Relaxed structures from a DFT study of these cases:
- a 2-atom Au cluster on α-cristobalite SiO2(101) with 4.9 single silanols per nm²
- a single Au adatom on α-cristobalite SiO2(101) with 4.9 single silanols per nm²
- a 3-atom Au cluster on α-cristobalite SiO2(101) with 4.9 single silanols per nm²
- a 4-atom Au cluster on α-cristobalite SiO2(101) with 4.9 single silanols per nm²
- a 5-atom Au cluster on α-cristobalite SiO2(101) with 4.9 single silanols per nm²
- a 6-atom Au cluster on α-cristobalite SiO2(101) with 4.9 single silanols per nm²

They can include metastable forms and reference structures, such as a clean host or a free molecule. Learned potentials proposed many of the starting structures, and made any amorphous part.

A slab (Au3H16O64Si32, net moment 1 μB), relaxed in r2SCAN+rVV10 with the first 40 atoms held:
115
Lattice="12.8567 0 0 -2.0524 12.6918 0 0 0 26.8" pbc="T T F"
H 7.08 2.814 2
H 3.353 5.987 2
H -0.375 9.16 2
H 8.755 12.333 2
H 1.73 0.184 2.474
H 10.859 3.357 2.474
H 7.132 6.53 2.474
H 3.405 9.703 2.474
O 5.86 1.102 3.332
O 2.133 4.275 3.332
O 11.262 7.448 3.332
O 7.535 10.621 3.332
Si 6.589 2.542 3.355
Si 2.862 5.715 3.355
Si -0.866 8.888 3.355
Si 8.264 12.061 3.355
Si 2.254 0.294 3.843
O 9.267 0.518 3.774
Si 11.383 3.467 3.843
O 5.539 3.691 3.774
Si 7.656 6.64 3.843
O 1.812 6.864 3.774
Si 3.929 9.813 3.843
O 10.941 10.037 3.774
O 0 2.816 3.898
O 9.129 5.989 3.898
O 5.402 9.162 3.898
O 1.675 12.335 3.898
Si 5.232 0.017 4.345
O 2.383 1.84 4.29
Si 1.505 3.19 4.345
O 11.512 5.013 4.29
Si 10.634 6.363 4.345
O 7.785 8.186 4.29
Si 6.907 9.536 4.345
O 4.058 11.359 4.29
O 7.806 2.578 4.414
O 4.078 5.75 4.414
O 0.351 8.923 4.414
O 9.48 12.096 4.414
Si 9.105 1.717 4.85
Si 10.782 11.239 4.849
O 10.404 2.678 4.866
Si 5.379 4.893 4.854
O 6.682 5.847 4.865
Si 1.645 8.063 4.852
O 2.953 9.014 4.866
O -0.775 12.198 4.862
O 5.247 0.657 5.828
O 1.53 3.842 5.819
O 10.634 7.002 5.825
O 6.947 10.163 5.832
O 8.918 1.121 6.34
O 1.401 7.483 6.339
O 10.611 10.661 6.344
O 5.206 4.327 6.36
O 0.042 2.202 7.22
O 5.449 8.543 7.244
Si 4.594 0.414 7.281
Si 0.847 3.605 7.256
O 9.189 5.41 7.329
Si 9.989 6.826 7.288
Si 6.272 9.938 7.278
O 1.774 11.68 7.266
O 3.575 1.62 7.626
O -0.164 4.818 7.589
O 9.001 8.051 7.615
O 5.27 11.169 7.582
Si 9.403 1.338 7.87
Si 5.652 4.553 7.902
Si 1.924 7.671 7.86
Si -1.761 10.906 7.871
O 3.392 7.022 8.003
O 10.876 0.741 8.126
O -0.302 10.271 8.132
O 9.519 2.922 8.188
O 7.127 3.94 8.175
O 2.067 9.233 8.241
O -1.62 12.481 8.204
O 5.769 6.12 8.274
Si 4.902 7.485 8.344
O 5.764 0.447 8.401
Si 12.422 1.139 8.355
O 2.003 3.606 8.388
Si 8.682 4.279 8.357
O 11.172 6.832 8.384
O 7.405 9.948 8.434
Si 1.25 10.62 8.386
Si -0.393 5.934 8.743
Si 5.033 12.269 8.748
O 8.35 0.588 8.839
Si 3.329 2.758 8.755
O 4.6 3.757 8.833
Si 8.775 9.153 8.793
O 10.015 10.191 8.825
O 0.903 6.893 8.851
O -0.217 1.81 9.823
O 5.042 8.263 9.763
O 8.94 4.821 9.907
O 1.476 11.261 9.863
O -0.812 5.202 10.141
H 0.678 1.744 10.185
O 2.971 2.081 10.191
H 9.852 5.035 10.172
O 8.7 8.401 10.214
H 2.378 11.22 10.206
O 4.706 11.525 10.158
H 5.071 10.642 10.288
H -0.393 4.363 10.356
H 3.483 1.32 10.481
H 5.097 7.724 10.574
H 7.944 8.455 10.815
Au 7.328 5.688 11.099
Au 4.845 5.584 11.845
Au 6.45 7.544 12.713

A slab (Au3H16O64Si32, net moment 1 μB), relaxed in r2SCAN+rVV10 with the first 40 atoms held:
115
Lattice="12.8567 0 0 -2.0524 12.6918 0 0 0 26.8" pbc="T T F"
H 7.08 2.814 2
H 3.353 5.987 2
H -0.375 9.16 2
H 8.755 12.333 2
H 1.73 0.184 2.474
H 10.859 3.357 2.474
H 7.132 6.53 2.474
H 3.405 9.703 2.474
O 5.86 1.102 3.332
O 2.133 4.275 3.332
O 11.262 7.448 3.332
O 7.535 10.621 3.332
Si 6.589 2.542 3.355
Si 2.862 5.715 3.355
Si -0.866 8.888 3.355
Si 8.264 12.061 3.355
Si 2.254 0.294 3.843
O 9.267 0.518 3.774
Si 11.383 3.467 3.843
O 5.539 3.691 3.774
Si 7.656 6.64 3.843
O 1.812 6.864 3.774
Si 3.929 9.813 3.843
O 10.941 10.037 3.774
O 0 2.816 3.898
O 9.129 5.989 3.898
O 5.402 9.162 3.898
O 1.675 12.335 3.898
Si 5.232 0.017 4.345
O 2.383 1.84 4.29
Si 1.505 3.19 4.345
O 11.512 5.013 4.29
Si 10.634 6.363 4.345
O 7.785 8.186 4.29
Si 6.907 9.536 4.345
O 4.058 11.359 4.29
O 7.806 2.578 4.414
O 4.078 5.75 4.414
O 0.351 8.923 4.414
O 9.48 12.096 4.414
Si 5.378 4.892 4.849
Si 1.65 8.062 4.848
Si 10.783 11.241 4.846
Si 9.101 1.716 4.853
O 10.408 2.669 4.866
O 6.68 5.849 4.864
O 2.95 9.023 4.866
O -0.772 12.196 4.865
O 5.23 0.669 5.823
O 1.549 3.82 5.829
O 10.624 6.998 5.833
O 6.946 10.178 5.823
O 8.877 1.124 6.339
O 5.189 4.311 6.339
O 1.457 7.464 6.337
O 10.626 10.658 6.344
O 5.502 8.501 7.226
Si 4.617 0.457 7.295
O 0.072 2.199 7.258
Si 0.897 3.592 7.284
O 9.297 5.307 7.331
Si 10.026 6.751 7.314
Si 6.292 9.913 7.27
O 1.8 11.713 7.311
O -0.102 4.816 7.607
O 5.263 11.11 7.612
O 3.595 1.637 7.678
O 8.986 7.93 7.701
Si 9.416 1.294 7.858
Si 5.725 4.512 7.855
Si 1.99 7.655 7.853
Si -1.746 10.893 7.868
O 10.889 0.646 7.994
O 7.185 3.858 8.036
O 3.462 7.035 8.049
O -0.275 10.261 8.131
O 5.872 6.08 8.225
O 2.126 9.235 8.19
O -1.614 12.46 8.232
Si 12.398 1.114 8.334
O 9.558 2.85 8.252
Si 5 7.429 8.337
Si 1.279 10.587 8.333
O 5.817 0.464 8.372
O 2.048 3.593 8.418
Si 8.715 4.225 8.396
O 11.233 6.819 8.389
O 7.449 9.918 8.397
Si 5.045 12.247 8.745
O 8.405 0.499 8.847
Si 3.399 2.789 8.818
O 4.672 3.78 8.829
Si -0.328 5.929 8.763
O 0.958 6.915 8.849
Si 8.798 9.112 8.794
O 10.059 10.125 8.813
O -0.296 1.843 9.778
O 5.166 8.101 9.814
O 8.792 4.807 9.902
O 1.514 11.138 9.887
O -0.663 5.217 10.183
H 2.424 11.339 10.168
O 4.613 11.533 10.15
O 3.3 2.173 10.305
H -0.3 4.338 10.337
H 9.656 5.034 10.262
H 5.966 7.871 10.298
O 8.602 8.478 10.275
H 5.033 10.694 10.366
H 12.545 1.283 10.574
H 2.456 1.862 10.656
H 9.07 8.924 10.991
Au -0.097 11.937 11.107
Au 10.21 11.592 11.697
Au 0.854 0.865 12.777

A slab (Au3H16O64Si32, net moment 1 μB), relaxed in r2SCAN+rVV10 with the first 40 atoms held:
115
Lattice="12.8567 0 0 -2.0524 12.6918 0 0 0 26.8" pbc="T T F"
H 7.08 2.814 2
H 3.353 5.987 2
H -0.375 9.16 2
H 8.755 12.333 2
H 1.73 0.184 2.474
H 10.859 3.357 2.474
H 7.132 6.53 2.474
H 3.405 9.703 2.474
O 5.86 1.102 3.332
O 2.133 4.275 3.332
O 11.262 7.448 3.332
O 7.535 10.621 3.332
Si 6.589 2.542 3.355
Si 2.862 5.715 3.355
Si -0.866 8.888 3.355
Si 8.264 12.061 3.355
Si 2.254 0.294 3.843
O 9.267 0.518 3.774
Si 11.383 3.467 3.843
O 5.539 3.691 3.774
Si 7.656 6.64 3.843
O 1.812 6.864 3.774
Si 3.929 9.813 3.843
O 10.941 10.037 3.774
O 0 2.816 3.898
O 9.129 5.989 3.898
O 5.402 9.162 3.898
O 1.675 12.335 3.898
Si 5.232 0.017 4.345
O 2.383 1.84 4.29
Si 1.505 3.19 4.345
O 11.512 5.013 4.29
Si 10.634 6.363 4.345
O 7.785 8.186 4.29
Si 6.907 9.536 4.345
O 4.058 11.359 4.29
O 7.806 2.578 4.414
O 4.078 5.75 4.414
O 0.351 8.923 4.414
O 9.48 12.096 4.414
Si 9.103 1.718 4.834
O 10.405 2.675 4.866
Si 5.379 4.891 4.851
O 6.681 5.849 4.864
Si 1.649 8.063 4.855
O 2.954 9.017 4.865
Si 10.779 11.241 4.852
O -0.773 12.192 4.866
O 5.254 0.648 5.832
O 1.553 3.836 5.823
O 10.659 6.995 5.83
O 6.915 10.175 5.83
O 8.881 1.083 6.295
O 5.22 4.293 6.342
O 1.439 7.489 6.349
O 10.585 10.692 6.365
Si 4.628 0.405 7.3
O 0.136 2.186 7.263
Si 0.933 3.594 7.289
Si 10.056 6.814 7.307
O 5.52 8.53 7.311
Si 6.288 9.95 7.301
O 1.796 11.676 7.285
O 9.216 5.433 7.377
O -0.091 4.796 7.632
O 9.075 8.049 7.638
O 3.613 1.61 7.658
O 5.292 11.159 7.68
Si 9.45 1.334 7.781
O 10.912 0.674 7.941
Si 5.724 4.515 7.866
Si 1.983 7.676 7.866
Si -1.726 10.925 7.871
O 9.618 2.923 8.037
O 3.453 7.033 8.011
O 7.193 3.866 8.1
O -0.285 10.247 8.073
O 5.871 6.085 8.202
Si 12.411 1.135 8.34
Si 8.735 4.234 8.334
O 2.105 9.239 8.252
O -1.597 12.48 8.277
O 5.798 0.411 8.413
O 2.095 3.591 8.408
O 11.24 6.81 8.399
Si 4.976 7.423 8.368
O 7.484 9.972 8.394
Si 1.261 10.608 8.383
O 8.417 0.649 8.805
Si 3.43 2.752 8.802
O 4.684 3.771 8.839
Si -0.313 5.921 8.776
Si 8.812 9.15 8.784
Si 5.107 12.323 8.798
O 0.968 6.901 8.86
O 10.066 10.197 8.885
O 12.508 1.881 9.782
O 8.976 4.668 9.922
O 5.043 7.986 9.883
O 1.365 11.242 9.873
H 9.749 5.222 10.112
O -0.698 5.229 10.193
O 8.619 8.368 10.195
O 3.318 2.116 10.28
H 5.904 8.064 10.302
H 2.226 11.266 10.303
O 4.927 11.701 10.283
H 2.782 1.327 10.4
H -0.347 4.352 10.381
H 11.984 1.502 10.507
Au 9.152 11.579 10.723
H 5.637 11.877 10.91
H 8.727 8.898 10.994
Au 9.371 2.805 11.16
Au 10.027 0.599 12.155

A slab (Au3H16O64Si32, net moment 1 μB), relaxed in r2SCAN+rVV10 with the first 40 atoms held:
115
Lattice="12.8567 0 0 -2.0524 12.6918 0 0 0 26.8" pbc="T T F"
H 7.08 2.814 2
H 3.353 5.987 2
H -0.375 9.16 2
H 8.755 12.333 2
H 1.73 0.184 2.474
H 10.859 3.357 2.474
H 7.132 6.53 2.474
H 3.405 9.703 2.474
O 5.86 1.102 3.332
O 2.133 4.275 3.332
O 11.262 7.448 3.332
O 7.535 10.621 3.332
Si 6.589 2.542 3.355
Si 2.862 5.715 3.355
Si -0.866 8.888 3.355
Si 8.264 12.061 3.355
Si 2.254 0.294 3.843
O 9.267 0.518 3.774
Si 11.383 3.467 3.843
O 5.539 3.691 3.774
Si 7.656 6.64 3.843
O 1.812 6.864 3.774
Si 3.929 9.813 3.843
O 10.941 10.037 3.774
O 0 2.816 3.898
O 9.129 5.989 3.898
O 5.402 9.162 3.898
O 1.675 12.335 3.898
Si 5.232 0.017 4.345
O 2.383 1.84 4.29
Si 1.505 3.19 4.345
O 11.512 5.013 4.29
Si 10.634 6.363 4.345
O 7.785 8.186 4.29
Si 6.907 9.536 4.345
O 4.058 11.359 4.29
O 7.806 2.578 4.414
O 4.078 5.75 4.414
O 0.351 8.923 4.414
O 9.48 12.096 4.414
Si 1.645 8.065 4.844
Si 10.782 11.238 4.849
Si 9.105 1.717 4.854
O 10.405 2.678 4.865
Si 5.377 4.891 4.852
O 6.682 5.846 4.865
O 2.954 9.013 4.867
O -0.775 12.196 4.862
O 5.255 0.663 5.825
O 1.521 3.841 5.822
O 10.639 6.994 5.83
O 6.967 10.178 5.823
O 5.188 4.307 6.345
O 1.39 7.487 6.333
O 10.619 10.641 6.339
O 8.927 1.135 6.353
Si 4.626 0.412 7.287
O 0.074 2.199 7.26
Si 0.879 3.599 7.278
Si 10.047 6.796 7.312
O 5.563 8.52 7.264
Si 6.338 9.936 7.285
O 1.817 11.673 7.264
O 9.296 5.362 7.387
O -0.118 4.817 7.645
O 5.304 11.134 7.607
O 3.599 1.6 7.657
O 9.025 7.99 7.665
Si 2.005 7.682 7.812
Si 9.438 1.317 7.881
Si 5.694 4.512 7.87
O 3.472 7.031 7.872
Si -1.712 10.886 7.852
O 10.912 0.701 8.096
O 7.175 3.886 8.053
O -0.252 10.241 8.09
O 5.824 6.077 8.238
O 2.135 9.233 8.218
O -1.573 12.459 8.173
O 9.56 2.887 8.256
Si 4.974 7.447 8.321
O 5.81 0.437 8.392
Si 12.452 1.104 8.363
O 2.058 3.607 8.383
Si 8.704 4.24 8.381
O 11.264 6.857 8.376
O 7.5 9.971 8.408
Si 1.292 10.606 8.371
O 8.396 0.548 8.849
Si 3.374 2.755 8.775
O 4.668 3.718 8.83
Si -0.319 5.956 8.774
Si 8.838 9.14 8.793
O 10.09 10.164 8.838
Si 5.065 12.249 8.757
O 1.022 6.888 8.855
O 5.071 8.171 9.771
O -0.219 1.703 9.858
O 8.796 4.793 9.937
O 1.489 11.219 9.861
H 0.682 1.725 10.205
O 2.999 2.108 10.218
O -0.695 5.342 10.227
O 8.689 8.382 10.214
H 2.391 11.206 10.207
O 4.718 11.516 10.168
H 9.655 5.04 10.305
H 5.073 10.629 10.3
H 4.964 7.587 10.543
H 3.577 1.439 10.592
H -0.04 4.809 10.692
Au 2.552 6.109 10.728
H 8.844 8.866 11.026
Au 6.92 5.255 11.1
Au 4.631 5.594 12.072

A slab (Au3H16O64Si32, net moment 1 μB), relaxed in r2SCAN+rVV10 with the first 40 atoms held:
115
Lattice="12.8567 0 0 -2.0524 12.6918 0 0 0 26.8" pbc="T T F"
H 7.08 2.814 2
H 3.353 5.987 2
H -0.375 9.16 2
H 8.755 12.333 2
H 1.73 0.184 2.474
H 10.859 3.357 2.474
H 7.132 6.53 2.474
H 3.405 9.703 2.474
O 5.86 1.102 3.332
O 2.133 4.275 3.332
O 11.262 7.448 3.332
O 7.535 10.621 3.332
Si 6.589 2.542 3.355
Si 2.862 5.715 3.355
Si -0.866 8.888 3.355
Si 8.264 12.061 3.355
Si 2.254 0.294 3.843
O 9.267 0.518 3.774
Si 11.383 3.467 3.843
O 5.539 3.691 3.774
Si 7.656 6.64 3.843
O 1.812 6.864 3.774
Si 3.929 9.813 3.843
O 10.941 10.037 3.774
O 0 2.816 3.898
O 9.129 5.989 3.898
O 5.402 9.162 3.898
O 1.675 12.335 3.898
Si 5.232 0.017 4.345
O 2.383 1.84 4.29
Si 1.505 3.19 4.345
O 11.512 5.013 4.29
Si 10.634 6.363 4.345
O 7.785 8.186 4.29
Si 6.907 9.536 4.345
O 4.058 11.359 4.29
O 7.806 2.578 4.414
O 4.078 5.75 4.414
O 0.351 8.923 4.414
O 9.48 12.096 4.414
Si 1.645 8.064 4.845
Si 10.781 11.238 4.849
Si 9.105 1.717 4.855
O 10.405 2.678 4.866
Si 5.378 4.892 4.851
O 6.682 5.846 4.866
O 2.954 9.013 4.868
O -0.775 12.196 4.863
O 5.245 0.657 5.83
O 1.528 3.839 5.822
O 10.643 6.998 5.828
O 6.97 10.181 5.822
O 5.192 4.311 6.346
O 1.39 7.48 6.332
O 10.61 10.645 6.34
O 8.926 1.135 6.353
O 0.078 2.187 7.248
Si 4.626 0.414 7.3
Si 0.882 3.588 7.274
Si 10.056 6.798 7.312
O 5.558 8.526 7.257
Si 6.336 9.941 7.282
O 1.818 11.675 7.293
O 9.31 5.361 7.386
O -0.12 4.803 7.637
O 5.303 11.139 7.602
O 3.604 1.606 7.675
O 9.032 7.989 7.664
Si 2.002 7.673 7.814
Si 9.441 1.317 7.88
Si 5.704 4.524 7.868
O 3.473 7.026 7.872
Si -1.717 10.88 7.854
O 10.914 0.699 8.091
O 7.184 3.896 8.054
O -0.259 10.227 8.075
O 5.834 6.09 8.234
O 2.13 9.224 8.217
O -1.571 12.451 8.185
O 9.565 2.887 8.256
Si 4.973 7.453 8.316
O 5.818 0.444 8.396
Si 12.455 1.099 8.357
O 2.053 3.594 8.387
Si 8.715 4.243 8.382
O 11.275 6.861 8.373
O 7.496 9.973 8.409
Si 1.282 10.593 8.381
Si 3.385 2.771 8.786
O 4.678 3.737 8.831
Si -0.318 5.942 8.766
Si 8.832 9.136 8.792
O 10.084 10.16 8.84
Si 5.07 12.25 8.758
O 8.402 0.548 8.852
O 1.026 6.868 8.855
O -0.212 1.72 9.846
O 5.065 8.186 9.763
O 8.811 4.797 9.938
O 1.444 11.179 9.883
H 0.674 1.666 10.226
O 3.033 2.155 10.246
O -0.707 5.31 10.211
O 8.676 8.36 10.201
H 2.341 11.221 10.236
O 4.733 11.51 10.168
H 9.669 5.063 10.295
H 5.041 10.601 10.267
H 4.92 7.608 10.535
H -0.137 4.632 10.589
Au 2.561 6.106 10.738
H 3.732 1.757 10.769
H 8.601 8.854 11.019
Au 6.938 5.262 11.1
Au 4.652 5.615 12.07

A slab (Au3H16O64Si32, net moment 1 μB), relaxed in r2SCAN+rVV10 with the first 40 atoms held:
115
Lattice="12.8567 0 0 -2.0524 12.6918 0 0 0 26.8" pbc="T T F"
H 7.08 2.814 2
H 3.353 5.987 2
H -0.375 9.16 2
H 8.755 12.333 2
H 1.73 0.184 2.474
H 10.859 3.357 2.474
H 7.132 6.53 2.474
H 3.405 9.703 2.474
O 5.86 1.102 3.332
O 2.133 4.275 3.332
O 11.262 7.448 3.332
O 7.535 10.621 3.332
Si 6.589 2.542 3.355
Si 2.862 5.715 3.355
Si -0.866 8.888 3.355
Si 8.264 12.061 3.355
Si 2.254 0.294 3.843
O 9.267 0.518 3.774
Si 11.383 3.467 3.843
O 5.539 3.691 3.774
Si 7.656 6.64 3.843
O 1.812 6.864 3.774
Si 3.929 9.813 3.843
O 10.941 10.037 3.774
O 0 2.816 3.898
O 9.129 5.989 3.898
O 5.402 9.162 3.898
O 1.675 12.335 3.898
Si 5.232 0.017 4.345
O 2.383 1.84 4.29
Si 1.505 3.19 4.345
O 11.512 5.013 4.29
Si 10.634 6.363 4.345
O 7.785 8.186 4.29
Si 6.907 9.536 4.345
O 4.058 11.359 4.29
O 7.806 2.578 4.414
O 4.078 5.75 4.414
O 0.351 8.923 4.414
O 9.48 12.096 4.414
Si 9.105 1.717 4.849
Si 10.783 11.239 4.849
O 10.404 2.678 4.866
Si 5.379 4.893 4.853
O 6.682 5.847 4.866
Si 1.646 8.063 4.852
O 2.953 9.015 4.866
O -0.775 12.198 4.862
O 5.25 0.659 5.827
O 1.533 3.842 5.819
O 10.622 7.009 5.825
O 6.945 10.162 5.832
O 8.92 1.116 6.338
O 1.407 7.482 6.34
O 10.613 10.657 6.342
O 5.207 4.317 6.355
O 0.055 2.193 7.22
Si 4.603 0.408 7.281
Si 0.856 3.599 7.258
O 9.201 5.397 7.325
Si 9.988 6.822 7.293
O 5.461 8.536 7.252
Si 6.279 9.934 7.282
O 1.794 11.669 7.262
O 3.575 1.605 7.63
O -0.158 4.808 7.595
O 5.274 11.162 7.593
O 8.986 8.026 7.656
Si 9.416 1.328 7.864
Si 5.662 4.537 7.894
Si 1.935 7.664 7.86
Si -1.747 10.896 7.865
O 3.403 7.012 8.002
O 10.888 0.726 8.112
O -0.286 10.261 8.114
O 9.537 2.912 8.184
O 7.139 3.923 8.16
O 2.083 9.224 8.246
O -1.606 12.47 8.202
Si 8.693 4.264 8.348
O 5.782 6.105 8.262
Si 4.915 7.47 8.343
O 5.774 0.448 8.399
Si 12.433 1.127 8.351
O 2.014 3.601 8.388
O 11.182 6.828 8.379
O 7.417 9.949 8.431
Si 1.264 10.611 8.38
Si -0.386 5.93 8.743
O 8.365 0.582 8.837
Si 3.337 2.748 8.756
O 4.614 3.74 8.828
O 0.914 6.885 8.85
Si 8.783 9.159 8.814
O 10.038 10.175 8.823
Si 5.041 12.27 8.752
O -0.215 1.795 9.821
O 5.07 8.227 9.77
O 8.943 4.804 9.901
O 1.481 11.258 9.857
O -0.809 5.205 10.143
H 0.676 1.727 10.189
O 2.98 2.076 10.194
H 9.854 5.014 10.174
H 2.379 11.209 10.21
O 4.706 11.545 10.168
O 8.721 8.518 10.289
H 5.13 10.698 10.347
H -0.377 4.376 10.373
H 3.487 1.311 10.481
H 5.084 7.678 10.576
H 7.891 8.256 10.712
Au 7.32 5.627 11.096
Au 4.818 5.502 11.795
Au 6.411 7.436 12.733

A slab (Au3H16O64Si32, net moment 1 μB), relaxed in r2SCAN+rVV10 with the first 40 atoms held:
115
Lattice="12.8567 0 0 -2.0524 12.6918 0 0 0 26.8" pbc="T T F"
H 7.08 2.814 2
H 3.353 5.987 2
H -0.375 9.16 2
H 8.755 12.333 2
H 1.73 0.184 2.474
H 10.859 3.357 2.474
H 7.132 6.53 2.474
H 3.405 9.703 2.474
O 5.86 1.102 3.332
O 2.133 4.275 3.332
O 11.262 7.448 3.332
O 7.535 10.621 3.332
Si 6.589 2.542 3.355
Si 2.862 5.715 3.355
Si -0.866 8.888 3.355
Si 8.264 12.061 3.355
Si 2.254 0.294 3.843
O 9.267 0.518 3.774
Si 11.383 3.467 3.843
O 5.539 3.691 3.774
Si 7.656 6.64 3.843
O 1.812 6.864 3.774
Si 3.929 9.813 3.843
O 10.941 10.037 3.774
O 0 2.816 3.898
O 9.129 5.989 3.898
O 5.402 9.162 3.898
O 1.675 12.335 3.898
Si 5.232 0.017 4.345
O 2.383 1.84 4.29
Si 1.505 3.19 4.345
O 11.512 5.013 4.29
Si 10.634 6.363 4.345
O 7.785 8.186 4.29
Si 6.907 9.536 4.345
O 4.058 11.359 4.29
O 7.806 2.578 4.414
O 4.078 5.75 4.414
O 0.351 8.923 4.414
O 9.48 12.096 4.414
Si 9.105 1.716 4.849
Si 10.784 11.24 4.849
O 10.404 2.678 4.866
Si 5.379 4.893 4.855
O 6.682 5.847 4.865
Si 1.645 8.063 4.853
O 2.953 9.014 4.866
O -0.775 12.199 4.861
O 5.25 0.659 5.825
O 1.535 3.845 5.816
O 10.615 7.006 5.826
O 6.947 10.16 5.832
O 8.918 1.114 6.338
O 1.4 7.487 6.342
O 10.621 10.667 6.346
O 5.21 4.325 6.36
O 0.039 2.201 7.205
Si 0.846 3.603 7.248
O 5.445 8.538 7.242
Si 4.596 0.409 7.276
O 9.183 5.408 7.335
Si 9.978 6.829 7.294
Si 6.269 9.933 7.276
O 1.784 11.67 7.257
O 3.567 1.608 7.62
O -0.168 4.814 7.578
O 5.263 11.163 7.575
O 8.983 8.039 7.652
Si 9.399 1.331 7.867
Si 5.645 4.548 7.906
Si 1.915 7.668 7.866
Si -1.758 10.916 7.875
O 3.385 7.023 8.01
O 10.875 0.743 8.128
O -0.299 10.287 8.149
O 9.511 2.916 8.182
O 7.122 3.942 8.192
O -1.621 12.491 8.211
Si 12.419 1.148 8.349
O 5.76 6.116 8.277
Si 4.896 7.483 8.343
O 2.058 9.227 8.256
O 5.764 0.445 8.397
O 1.998 3.6 8.384
Si 8.68 4.274 8.36
O 11.172 6.832 8.379
O 7.397 9.944 8.434
Si 1.257 10.624 8.389
Si 3.322 2.745 8.749
Si -0.401 5.924 8.736
Si 5.029 12.262 8.742
O 8.349 0.577 8.837
O 4.591 3.746 8.831
Si 8.773 9.168 8.812
O 10.016 10.199 8.82
O 0.898 6.88 8.854
O -0.218 1.843 9.808
O 5.047 8.264 9.761
O 8.959 4.807 9.91
O 1.503 11.287 9.855
O -0.832 5.171 10.121
O 4.69 11.512 10.146
H 0.68 1.789 10.164
O 2.959 2.054 10.178
H 9.877 5.015 10.165
H 2.414 11.255 10.18
H -0.452 4.301 10.293
O 8.724 8.518 10.282
H 5.053 10.626 10.271
H 3.404 1.233 10.412
H 5.088 7.726 10.574
H 7.9 8.289 10.738
Au 7.345 5.657 11.098
Au 4.843 5.548 11.797
Au 6.435 7.503 12.697

A slab (Au3H16O64Si32, net moment 1 μB), relaxed in PBEsol with the first 40 atoms held:
115
Lattice="12.8567 0 0 -2.0524 12.6918 0 0 0 26.8" pbc="T T F"
H 7.08 2.814 2
H 3.353 5.987 2
H -0.375 9.16 2
H 8.755 12.333 2
H 1.73 0.184 2.474
H 10.859 3.357 2.474
H 7.132 6.53 2.474
H 3.405 9.703 2.474
O 5.86 1.102 3.332
O 2.133 4.275 3.332
O 11.262 7.448 3.332
O 7.535 10.621 3.332
Si 6.589 2.542 3.355
Si 2.862 5.715 3.355
Si -0.866 8.888 3.355
Si 8.264 12.061 3.355
Si 2.254 0.294 3.843
O 9.267 0.518 3.774
Si 11.383 3.467 3.843
O 5.539 3.691 3.774
Si 7.656 6.64 3.843
O 1.812 6.864 3.774
Si 3.929 9.813 3.843
O 10.941 10.037 3.774
O 0 2.816 3.898
O 9.129 5.989 3.898
O 5.402 9.162 3.898
O 1.675 12.335 3.898
Si 5.232 0.017 4.345
O 2.383 1.84 4.29
Si 1.505 3.19 4.345
O 11.512 5.013 4.29
Si 10.634 6.363 4.345
O 7.785 8.186 4.29
Si 6.907 9.536 4.345
O 4.058 11.359 4.29
O 7.806 2.578 4.414
O 4.078 5.75 4.414
O 0.351 8.923 4.414
O 9.48 12.096 4.414
Si 9.108 1.716 4.872
O 10.41 2.68 4.88
Si 5.378 4.89 4.87
O 6.689 5.844 4.882
Si 1.646 8.065 4.86
O 2.961 9.012 4.884
Si 10.786 11.238 4.862
O -0.77 12.2 4.878
O 5.276 0.674 5.823
O 1.521 3.84 5.831
O 6.978 10.178 5.83
O 10.622 6.967 5.852
O 8.94 1.148 6.389
O 5.171 4.329 6.38
O 1.372 7.521 6.369
O 10.638 10.647 6.366
O 1.805 11.667 7.234
Si 4.619 0.411 7.275
O 0.009 2.239 7.275
Si 0.861 3.617 7.289
O 5.588 8.501 7.282
Si 6.341 9.936 7.295
Si 10.044 6.813 7.353
O 9.275 5.387 7.504
O 3.574 1.6 7.613
O -0.114 4.864 7.643
O 5.279 11.128 7.589
O 9.035 8.033 7.68
Si 9.41 1.328 7.942
Si 5.645 4.519 7.929
O 3.461 7.065 7.89
Si 1.99 7.719 7.857
Si -1.718 10.929 7.891
O 7.131 3.892 8.12
O 10.889 0.73 8.213
O -0.258 10.294 8.194
O -1.579 12.51 8.187
O 9.51 2.898 8.345
O 5.779 6.08 8.337
O 2.122 9.266 8.298
O 5.788 0.446 8.402
Si 12.44 1.154 8.42
O 2.032 3.609 8.412
O 11.276 6.91 8.408
Si 4.958 7.478 8.375
O 7.492 10.011 8.436
Si 1.3 10.662 8.417
Si 8.654 4.258 8.483
Si 3.334 2.711 8.779
Si -0.326 5.973 8.807
Si 8.834 9.173 8.824
Si 5.03 12.223 8.764
O 8.365 0.522 8.895
O 4.621 3.694 8.88
O 1.023 6.91 8.923
O 10.076 10.217 8.884
O 5.045 8.261 9.804
O -0.14 1.76 9.906
O 1.578 11.364 9.868
O 8.721 4.778 10.061
O 4.625 11.441 10.148
H 0.806 1.779 10.17
O 2.929 1.963 10.178
O -0.73 5.329 10.247
O 8.686 8.393 10.239
H 4.908 10.504 10.205
H 2.521 11.34 10.151
H 3.3 1.072 10.321
H 9.579 5.094 10.406
H -0.139 4.66 10.636
H 4.903 7.676 10.598
Au 2.512 6.322 10.783
H 8.682 8.898 11.065
Au 6.878 5.362 11.19
Au 4.613 5.914 12.128
